Relaxed structures: Fd-3m LaPt2(111) on P-3m1 PtSe2(0001)

4 cells of LaPt2(111) on 9 of PtSe2(0001), with [1-10] along [11-20]; the film is strained by +1.4% and +1.4% in the plane and −1.1% along its normal. The learned potential PET-MAD placed the film on the substrate, for up to three pairs of terminations. DFT then relaxed up to 6 Å on each side of the interface, with the rest of the substrate held and the rest of the film rigid, and the same atoms of each slab alone.

The interface (24 La, 75 Pt and 54 Se atoms), relaxed in r2SCAN+rVV10:
153
Lattice="11.1908 0 0 -5.5954 9.6915 0 0 0 40.32" pbc="T T F"
Se 1.87 1.076 6.851
Se 5.601 1.076 6.851
Se 9.331 1.076 6.851
Se 0.005 4.306 6.851
Se 3.736 4.306 6.851
Se 7.466 4.306 6.851
Se -1.86 7.537 6.851
Se 1.871 7.537 6.851
Se 5.601 7.537 6.851
Pt -1.86 3.229 8.156
Pt 1.87 3.229 8.156
Pt 5.601 3.229 8.156
Pt -3.725 6.46 8.156
Pt 0.005 6.46 8.156
Pt 3.736 6.46 8.156
Pt -5.59 9.691 8.156
Pt -1.86 9.691 8.156
Pt 1.87 9.691 8.156
Se 0.003 2.152 9.443
Se 3.733 2.152 9.443
Se 7.463 2.152 9.443
Se -1.863 5.383 9.443
Se 1.868 5.383 9.443
Se 5.598 5.383 9.443
Se -3.728 8.614 9.443
Se 0.003 8.614 9.443
Se 3.733 8.614 9.443
Se 1.865 1.077 12.143
Se 5.595 1.077 12.143
Se 9.326 1.077 12.143
Se 0 4.307 12.143
Se 3.73 4.307 12.143
Se 7.461 4.307 12.143
Se -1.865 7.538 12.143
Se 1.865 7.538 12.143
Se 5.595 7.538 12.143
Pt 0 0 13.445
Pt 3.73 0 13.445
Pt 7.461 0 13.445
Pt -1.865 3.231 13.445
Pt 1.865 3.231 13.445
Pt 5.595 3.231 13.445
Pt -3.73 6.461 13.445
Pt 0 6.461 13.445
Pt 3.73 6.461 13.445
Se 0 2.154 14.748
Se 3.73 2.154 14.748
Se 7.461 2.154 14.748
Se -1.865 5.384 14.748
Se 1.865 5.384 14.748
Se 5.595 5.384 14.748
Se -3.73 8.615 14.748
Se 0 8.615 14.748
Se 3.73 8.615 14.748
Se 1.867 1.102 16.942
Se 5.727 0.987 17.245
Se 9.209 0.958 17.219
Se -0.114 4.426 17.365
Se 3.855 4.441 17.387
Se -1.826 7.414 17.377
Se 5.561 7.403 17.385
Se 7.467 4.355 17.577
Se 1.869 7.531 17.575
Pt 1.872 3.272 18.348
Pt -1.845 9.69 18.343
Pt 5.588 9.681 18.343
Pt 5.602 3.204 18.673
Pt 9.336 3.197 18.657
Pt 7.469 0.033 18.782
Pt -3.72 6.501 18.808
Pt -0.037 6.467 18.853
Pt 3.77 6.473 18.867
Se 0.16 2.064 19.64
Se 3.576 2.069 19.652
Se -3.722 8.909 19.713
Se 1.863 5.135 20.112
Se 3.973 8.819 20.147
Se 7.474 2.135 20.195
Se -0.236 8.825 20.151
Se -1.845 5.597 20.459
Se 5.597 5.576 20.458
La 1.861 7.587 21.611
La -1.239 3.009 21.998
La 4.97 2.992 22.025
La -3.73 7.411 22.149
La 1.86 1.25 22.547
Pt 1.869 4.442 22.461
Pt -0.908 9.325 22.468
Pt 4.635 9.308 22.465
Pt 7.456 4.475 22.636
La 7.477 1.045 23.192
La -0.811 6.136 23.293
La 4.539 6.139 23.269
Pt 4.66 1.231 24.688
Pt 10.267 1.234 24.672
Pt 0.471 3.617 24.663
Pt 3.257 3.616 24.67
Pt 1.868 6.078 24.739
Pt -2.33 8.522 24.703
Pt 0.487 8.495 24.728
Pt 3.255 8.488 24.744
Pt 6.067 8.528 24.698
Pt 6.06 3.64 24.812
Pt 8.863 3.642 24.795
Pt 7.461 6.079 24.855
La 1.861 1.243 26.27
La 7.457 1.238 26.489
La -0.934 6.077 26.521
La 4.658 6.072 26.51
Pt -0.899 2.832 26.953
Pt 4.627 2.83 26.959
Pt 1.861 7.695 26.968
Pt -3.727 7.754 26.969
La 1.867 4.46 27.478
La 7.462 4.46 27.478
La -0.931 9.306 27.478
La 4.665 9.306 27.478
Pt 0.466 2.036 29.159
Pt 3.272 2.037 29.166
Pt 6.062 2.036 29.159
Pt 8.867 2.037 29.166
Pt -0.932 4.464 29.166
Pt 4.663 4.464 29.166
Pt -2.332 6.882 29.159
Pt 0.474 6.883 29.166
Pt 3.264 6.882 29.159
Pt 6.069 6.883 29.166
Pt -3.73 9.31 29.166
Pt 1.865 9.31 29.166
La 1.86 4.463 30.859
La 7.455 4.463 30.859
La -0.938 9.309 30.859
La 4.658 9.309 30.859
Pt 1.863 1.232 31.329
Pt 7.458 1.232 31.329
Pt -0.935 6.077 31.329
Pt 4.661 6.077 31.329
La -0.937 2.852 32.515
La 4.659 2.852 32.515
La -3.735 7.698 32.515
La 1.861 7.698 32.515
Pt 0.436 0.413 33.469
Pt 3.292 0.414 33.471
Pt 6.031 0.413 33.469
Pt 8.888 0.414 33.471
Pt 1.862 2.889 33.467
Pt 7.458 2.889 33.467
Pt -2.362 5.258 33.469
Pt 0.495 5.26 33.471
Pt 3.233 5.258 33.469
Pt 6.09 5.26 33.471
Pt -0.935 7.735 33.467
Pt 4.66 7.735 33.467

The strained slab of Fd-3m LaPt2(111) alone (24 La and 48 Pt atoms), relaxed in r2SCAN+rVV10:
72
Lattice="11.1908 0 0 -5.5954 9.6915 0 0 0 25.6" pbc="T T F"
La 4.609 2.935 7.133
La -0.628 2.599 7.152
La -3.782 7.555 7.175
La 1.71 7.938 7.173
Pt 1.899 4.301 7.655
Pt 7.297 4.573 7.659
Pt -0.841 9.278 7.67
Pt 4.71 9.353 7.672
La 7.481 1.492 8.3
La -0.914 5.917 8.293
La 4.49 6.152 8.289
La 2.106 1.055 8.384
Pt 8.914 3.651 9.82
Pt 1.864 6.082 9.842
Pt 4.729 1.237 9.914
Pt 10.286 1.211 9.936
Pt 0.5 3.619 9.928
Pt 3.287 3.636 9.923
Pt 6.063 3.677 9.946
Pt 7.477 6.061 9.944
Pt -2.294 8.434 9.903
Pt 0.484 8.494 9.931
Pt 3.258 8.506 9.877
Pt 6.093 8.471 9.886
La 7.474 1.209 11.633
La -0.922 6.08 11.641
La 4.673 6.076 11.64
La 1.857 1.227 11.67
Pt 4.674 2.834 12.15
Pt -0.945 2.858 12.138
Pt -3.717 7.696 12.145
Pt 1.895 7.663 12.133
La 1.88 4.45 12.659
La 7.475 4.45 12.659
La -0.918 9.296 12.659
La 4.678 9.296 12.659
Pt 0.479 2.026 14.34
Pt 3.285 2.027 14.347
Pt 6.075 2.026 14.34
Pt 8.88 2.027 14.347
Pt -0.919 4.454 14.347
Pt 4.676 4.454 14.347
Pt -2.318 6.872 14.34
Pt 0.487 6.873 14.347
Pt 3.277 6.872 14.34
Pt 6.082 6.873 14.347
Pt -3.717 9.3 14.347
Pt 1.878 9.3 14.347
La 1.873 4.453 16.041
La 7.469 4.453 16.041
La -0.925 9.299 16.041
La 4.671 9.299 16.041
Pt 1.876 1.222 16.51
Pt 7.471 1.222 16.51
Pt -0.922 6.067 16.51
Pt 4.674 6.067 16.51
La -0.924 2.842 17.696
La 4.672 2.842 17.696
La -3.722 7.688 17.696
La 1.874 7.688 17.696
Pt 1.875 2.879 18.648
Pt 7.471 2.879 18.648
Pt -0.922 7.725 18.648
Pt 4.673 7.725 18.648
Pt 0.449 0.403 18.65
Pt 3.305 0.404 18.653
Pt 6.044 0.403 18.65
Pt 8.901 0.404 18.653
Pt -2.349 5.248 18.65
Pt 3.247 5.248 18.65
Pt 0.508 5.25 18.653
Pt 6.103 5.25 18.653

The interface (24 La, 75 Pt and 54 Se atoms), relaxed in r2SCAN+rVV10:
153
Lattice="11.1908 0 0 -5.5954 9.6915 0 0 0 40.96" pbc="T T F"
Se 1.87 1.076 6.625
Se 5.601 1.076 6.625
Se 9.331 1.076 6.625
Se 0.005 4.306 6.625
Se 3.736 4.306 6.625
Se 7.466 4.306 6.625
Se -1.86 7.537 6.625
Se 1.871 7.537 6.625
Se 5.601 7.537 6.625
Pt -1.86 3.229 7.93
Pt 1.87 3.229 7.93
Pt 5.601 3.229 7.93
Pt -3.725 6.46 7.93
Pt 0.005 6.46 7.93
Pt 3.736 6.46 7.93
Pt -5.59 9.691 7.93
Pt -1.86 9.691 7.93
Pt 1.87 9.691 7.93
Se 0.003 2.152 9.216
Se 3.733 2.152 9.216
Se 7.463 2.152 9.216
Se -1.863 5.383 9.216
Se 1.868 5.383 9.216
Se 5.598 5.383 9.216
Se -3.728 8.614 9.216
Se 0.003 8.614 9.216
Se 3.733 8.614 9.216
Se 1.865 1.077 11.916
Se 5.595 1.077 11.916
Se 9.326 1.077 11.916
Se 0 4.307 11.916
Se 3.73 4.307 11.916
Se 7.461 4.307 11.916
Se -1.865 7.538 11.916
Se 1.865 7.538 11.916
Se 5.595 7.538 11.916
Pt 0 0 13.219
Pt 3.73 0 13.219
Pt 7.461 0 13.219
Pt -1.865 3.231 13.219
Pt 1.865 3.231 13.219
Pt 5.595 3.231 13.219
Pt -3.73 6.461 13.219
Pt 0 6.461 13.219
Pt 3.73 6.461 13.219
Se 0 2.154 14.521
Se 3.73 2.154 14.521
Se 7.461 2.154 14.521
Se -1.865 5.384 14.521
Se 1.865 5.384 14.521
Se 5.595 5.384 14.521
Se -3.73 8.615 14.521
Se 0 8.615 14.521
Se 3.73 8.615 14.521
Se 5.594 1.107 17.043
Se -1.899 7.514 17.043
Se 1.907 7.507 17.036
Se 1.892 1.055 17.136
Se 9.302 1.056 17.12
Se 0 4.328 17.118
Se 3.744 4.305 17.146
Se 7.448 4.308 17.148
Se 5.598 7.516 17.147
Pt 0.005 6.463 18.349
Pt 1.894 3.238 18.432
Pt 5.597 3.23 18.415
Pt 9.302 3.237 18.433
Pt 3.738 6.449 18.413
Pt 7.456 6.448 18.415
Pt -1.847 9.674 18.362
Pt 1.859 9.675 18.35
Pt 5.597 9.651 18.433
Se -0.001 2.146 19.625
Se 0.012 8.6 19.559
Se 3.879 2.059 19.843
Se 7.322 2.06 19.839
Se 5.598 5.376 19.794
Se -1.86 5.536 19.839
Se 1.863 5.534 19.838
Se -3.582 8.523 19.844
Se 3.591 8.528 19.84
Pt 5.594 2.049 21.821
Pt -2.721 7.028 21.821
Pt 2.737 7.019 21.817
Pt -0.001 2.138 21.94
La 2.709 3.697 22.13
La 8.481 3.705 22.128
La 5.602 8.7 22.131
La 0.004 8.595 22.425
Pt 4.173 1.364 24.03
Pt 7.002 1.355 24.031
Pt 5.598 3.754 23.971
Pt -1.419 6.151 24.032
Pt 1.411 6.155 24.032
Pt 4.199 6.172 23.962
Pt 6.992 6.172 23.97
Pt -2.838 8.599 24.031
Pt 2.822 8.595 24.032
Pt 1.392 1.33 24.087
Pt 9.788 1.328 24.088
Pt -0.001 3.754 24.09
La 2.799 3.765 25.614
La 8.37 3.762 25.615
La 5.583 8.587 25.614
La -0.023 8.61 25.716
Pt 2.817 0.51 26.221
Pt 8.35 0.508 26.22
Pt -0.01 5.411 26.22
Pt 5.582 5.375 26.177
La 5.589 2.152 26.718
La -2.817 6.974 26.718
La 2.8 6.978 26.712
La -0.005 2.136 26.757
Pt 2.785 2.143 28.424
Pt 8.381 2.143 28.424
Pt -1.404 4.561 28.424
Pt 1.386 4.561 28.417
Pt 4.192 4.561 28.424
Pt 6.982 4.561 28.417
Pt -0.012 6.988 28.424
Pt 5.583 6.988 28.424
Pt -4.201 9.407 28.424
Pt -1.411 9.407 28.417
Pt 1.394 9.407 28.424
Pt 4.184 9.407 28.417
La -0.015 2.142 30.103
La 5.581 2.142 30.103
La -2.813 6.987 30.103
La 2.783 6.987 30.103
Pt 2.785 3.757 30.644
Pt 8.38 3.757 30.644
Pt -0.013 8.603 30.644
Pt 5.583 8.603 30.644
La 2.786 0.529 31.089
La 8.381 0.529 31.089
La -0.012 5.375 31.089
La 5.584 5.375 31.089
Pt 0.004 0.548 32.861
Pt 5.6 0.548 32.861
Pt -1.394 2.932 32.856
Pt 4.201 2.932 32.856
Pt 1.372 2.95 32.864
Pt 6.968 2.95 32.864
Pt -2.793 5.394 32.861
Pt 2.802 5.394 32.861
Pt -4.192 7.778 32.856
Pt -1.426 7.796 32.864
Pt 1.403 7.778 32.856
Pt 4.17 7.796 32.864
La 2.769 0.545 34.332
La 8.364 0.545 34.332
La -0.029 5.391 34.332
La 5.566 5.391 34.332

The strained slab of Fd-3m LaPt2(111) alone (24 La and 48 Pt atoms), relaxed in r2SCAN+rVV10:
72
Lattice="11.1908 0 0 -5.5954 9.6915 0 0 0 26.88" pbc="T T F"
La 0.015 5.388 6.979
Pt 5.595 2.127 7.537
Pt 0.188 2.595 7.497
Pt 2.393 6.738 7.479
Pt -2.338 6.916 7.501
La 3.103 3.519 7.822
La -0.035 8.986 7.826
La 5.342 8.412 7.972
La 8.309 3.72 8.577
Pt 9.86 1.2 9.595
Pt 4.163 6.17 9.595
Pt 6.907 6.315 9.595
Pt 2.8 8.562 9.599
Pt 1.419 1.345 9.671
Pt 7.018 1.257 9.73
Pt 5.552 3.801 9.731
Pt -2.785 8.614 9.681
Pt 4.211 1.341 9.787
Pt 0.048 3.781 9.821
Pt -1.344 6.233 9.818
Pt 1.431 6.183 9.862
La 2.769 3.625 11.409
La -0.121 8.643 11.406
La 5.736 8.689 11.413
Pt 8.408 0.391 11.86
Pt 2.771 0.516 11.931
Pt 5.495 5.453 11.863
Pt 0.024 5.396 11.963
La -0.453 2.357 12.286
La 6.006 2.374 12.306
La -2.832 6.498 12.298
La 2.812 6.984 12.404
Pt 2.783 2.14 14.131
Pt 8.378 2.14 14.131
Pt -1.406 4.558 14.131
Pt 1.384 4.558 14.124
Pt 4.189 4.558 14.131
Pt 6.979 4.558 14.124
Pt -0.015 6.986 14.131
Pt 5.58 6.986 14.131
Pt -4.204 9.404 14.131
Pt -1.414 9.404 14.124
Pt 1.391 9.404 14.131
Pt 4.181 9.404 14.124
La -0.018 2.139 15.81
La 5.578 2.139 15.81
La -2.815 6.984 15.81
La 2.78 6.984 15.81
Pt 2.782 3.754 16.351
Pt 8.377 3.754 16.351
Pt -0.016 8.6 16.351
Pt 5.58 8.6 16.351
La 2.783 0.526 16.797
La 8.379 0.526 16.797
La -0.015 5.372 16.797
La 5.581 5.372 16.797
Pt 0.002 0.545 18.568
Pt 5.597 0.545 18.568
Pt -1.397 2.929 18.563
Pt 1.369 2.947 18.571
Pt 4.198 2.929 18.563
Pt 6.965 2.947 18.571
Pt -2.796 5.391 18.568
Pt 2.799 5.391 18.568
Pt -4.195 7.775 18.563
Pt -1.428 7.793 18.571
Pt 1.401 7.775 18.563
Pt 4.167 7.793 18.571
La 2.766 0.542 20.039
La 8.361 0.542 20.039
La -0.032 5.388 20.039
La 5.564 5.388 20.039

The interface (24 La, 75 Pt and 54 Se atoms), relaxed in r2SCAN+rVV10:
153
Lattice="11.1908 0 0 -5.5954 9.6915 0 0 0 43.2" pbc="T T F"
Se 1.87 1.076 7.556
Se 5.601 1.076 7.556
Se 9.331 1.076 7.556
Se 0.005 4.306 7.556
Se 3.736 4.306 7.556
Se 7.466 4.306 7.556
Se -1.86 7.537 7.556
Se 1.871 7.537 7.556
Se 5.601 7.537 7.556
Pt -1.86 3.229 8.861
Pt 1.87 3.229 8.861
Pt 5.601 3.229 8.861
Pt -3.725 6.46 8.861
Pt 0.005 6.46 8.861
Pt 3.736 6.46 8.861
Pt -5.59 9.691 8.861
Pt -1.86 9.691 8.861
Pt 1.87 9.691 8.861
Se 0.003 2.152 10.147
Se 3.733 2.152 10.147
Se 7.463 2.152 10.147
Se -1.863 5.383 10.147
Se 1.868 5.383 10.147
Se 5.598 5.383 10.147
Se -3.728 8.614 10.147
Se 0.003 8.614 10.147
Se 3.733 8.614 10.147
Se 1.865 1.077 12.847
Se 5.595 1.077 12.847
Se 9.326 1.077 12.847
Se 0 4.307 12.847
Se 3.73 4.307 12.847
Se 7.461 4.307 12.847
Se -1.865 7.538 12.847
Se 1.865 7.538 12.847
Se 5.595 7.538 12.847
Pt 0 0 14.15
Pt 3.73 0 14.15
Pt 7.461 0 14.15
Pt -1.865 3.231 14.15
Pt 1.865 3.231 14.15
Pt 5.595 3.231 14.15
Pt -3.73 6.461 14.15
Pt 0 6.461 14.15
Pt 3.73 6.461 14.15
Se 0 2.154 15.453
Se 3.73 2.154 15.453
Se 7.461 2.154 15.453
Se -1.865 5.384 15.453
Se 1.865 5.384 15.453
Se 5.595 5.384 15.453
Se -3.73 8.615 15.453
Se 0 8.615 15.453
Se 3.73 8.615 15.453
Se 3.746 4.298 17.872
Se 1.838 1.005 18.048
Se 5.653 1.01 18.041
Se -0.058 4.285 18.04
Se 1.859 7.592 18.032
Se 9.348 1.064 18.107
Se 7.547 4.292 18.053
Se -1.855 7.522 18.121
Se 5.64 7.589 18.052
Pt 1.864 3.207 19.21
Pt 5.631 3.208 19.218
Pt 3.747 6.47 19.215
Pt -1.847 3.2 19.422
Pt -3.695 6.456 19.381
Pt -0.003 6.454 19.359
Pt -5.591 9.684 19.43
Pt -1.851 9.656 19.369
Pt 1.898 9.687 19.41
Se 3.746 2.237 20.53
Se 1.963 5.324 20.524
Se 5.525 5.322 20.542
Se 0.071 2.172 20.756
Se 7.436 2.159 20.763
Se 3.74 8.549 20.757
Se -1.862 5.325 20.887
Se -3.75 8.608 20.888
Se 0.046 8.621 20.857
La 3.76 0.436 22.813
La 0.404 6.233 22.798
La 9.363 1.066 22.869
La 7.07 6.184 22.854
Pt 1.054 1.084 24.678
Pt 6.665 1.077 24.666
Pt -0.347 3.537 24.668
Pt 2.515 3.531 24.712
Pt 8.093 3.492 24.657
Pt 5.266 3.561 24.685
Pt -1.778 5.917 24.733
Pt 3.888 5.923 24.703
Pt -3.191 8.354 24.724
Pt -0.339 8.387 24.711
Pt 2.428 8.367 24.659
Pt 5.245 8.407 24.66
La 3.872 1.199 26.223
La 1.138 5.91 26.21
La 9.458 1.107 26.276
La 6.575 5.903 26.262
Pt 1.05 2.722 26.84
Pt 6.67 2.718 26.839
Pt 3.853 7.592 26.839
Pt -1.736 7.575 26.883
La -1.719 4.335 27.373
La 3.859 4.333 27.406
La -4.52 9.187 27.373
La 1.068 9.174 27.369
Pt -0.335 1.916 29.058
Pt 2.455 1.916 29.051
Pt 5.261 1.916 29.058
Pt 8.051 1.916 29.051
Pt 1.057 4.344 29.058
Pt 6.652 4.344 29.058
Pt -3.132 6.762 29.058
Pt -0.342 6.762 29.051
Pt 2.463 6.762 29.058
Pt 5.253 6.762 29.051
Pt -1.741 9.189 29.058
Pt 3.855 9.189 29.058
La -1.743 4.338 30.726
La 3.852 4.338 30.726
La -4.541 9.183 30.726
La 1.054 9.183 30.726
Pt 3.853 1.111 31.256
Pt 9.449 1.111 31.256
Pt 1.056 5.956 31.256
Pt 6.651 5.956 31.256
La 1.056 2.723 31.821
La 6.651 2.723 31.821
La -1.742 7.569 31.821
La 3.854 7.569 31.821
Pt 2.459 0.303 33.441
Pt 5.251 0.3 33.446
Pt 8.055 0.303 33.441
Pt 10.846 0.3 33.446
Pt -0.338 5.149 33.441
Pt 2.453 5.146 33.446
Pt 5.257 5.149 33.441
Pt 8.049 5.146 33.446
Pt 3.857 2.726 33.451
Pt 9.453 2.726 33.451
Pt 1.06 7.572 33.451
Pt 6.655 7.572 33.451
La 1.056 2.734 35.31
La 6.651 2.734 35.31
La -1.742 7.58 35.31
La 3.854 7.58 35.31
Pt -1.727 4.365 35.628
Pt 3.868 4.365 35.628
Pt -4.525 9.211 35.628
Pt 1.07 9.211 35.628

The strained slab of Fd-3m LaPt2(111) alone (24 La and 48 Pt atoms), relaxed in r2SCAN+rVV10:
72
Lattice="11.1908 0 0 -5.5954 9.6915 0 0 0 25.6" pbc="T T F"
La 3.937 1.112 6.637
La 9.473 1.116 6.632
La 1.086 5.965 6.637
La 6.694 5.972 6.634
Pt 0.949 1.079 8.078
Pt 6.609 1.085 8.077
Pt 2.555 3.424 8.075
Pt 8.149 3.466 8.084
Pt -0.268 3.645 8.09
Pt 5.317 3.61 8.088
Pt -1.811 5.943 8.071
Pt 3.771 5.913 8.084
Pt -0.241 8.305 8.079
Pt 5.359 8.266 8.075
Pt -3.065 8.49 8.082
Pt 2.532 8.466 8.079
La 9.481 1.094 9.85
La 3.892 1.107 9.852
La 1.091 5.939 9.857
La 6.692 5.945 9.851
Pt 1.092 2.706 10.281
Pt 6.692 2.711 10.285
Pt -1.702 7.562 10.282
Pt 3.89 7.557 10.282
La -1.703 4.321 10.81
La 3.896 4.324 10.81
La -4.497 9.171 10.805
La 1.097 9.164 10.811
Pt -0.303 1.901 12.521
Pt 2.487 1.901 12.514
Pt 5.292 1.901 12.521
Pt 8.082 1.901 12.514
Pt 1.088 4.329 12.521
Pt 6.683 4.329 12.521
Pt -3.101 6.747 12.521
Pt -0.311 6.747 12.514
Pt 2.494 6.747 12.521
Pt 5.284 6.747 12.514
Pt -1.71 9.174 12.521
Pt 3.886 9.174 12.521
La -1.712 4.323 14.189
La 3.883 4.323 14.189
La -4.51 9.168 14.189
La 1.085 9.168 14.189
Pt 3.885 1.095 14.719
Pt 9.48 1.095 14.719
Pt 1.087 5.941 14.719
Pt 6.682 5.941 14.719
La 1.087 2.708 15.285
La 6.683 2.708 15.285
La -1.71 7.554 15.285
La 3.885 7.554 15.285
Pt 2.491 0.288 16.904
Pt 5.282 0.285 16.91
Pt 8.086 0.288 16.904
Pt 10.877 0.285 16.91
Pt 3.888 2.711 16.915
Pt 9.484 2.711 16.915
Pt -0.307 5.134 16.904
Pt 2.484 5.131 16.91
Pt 5.288 5.134 16.904
Pt 8.08 5.131 16.91
Pt 1.091 7.557 16.915
Pt 6.686 7.557 16.915
La 1.087 2.719 18.774
La 6.683 2.719 18.774
La -1.711 7.565 18.774
La 3.885 7.565 18.774
Pt -1.696 4.35 19.092
Pt 3.899 4.35 19.092
Pt -4.494 9.196 19.092
Pt 1.101 9.196 19.092
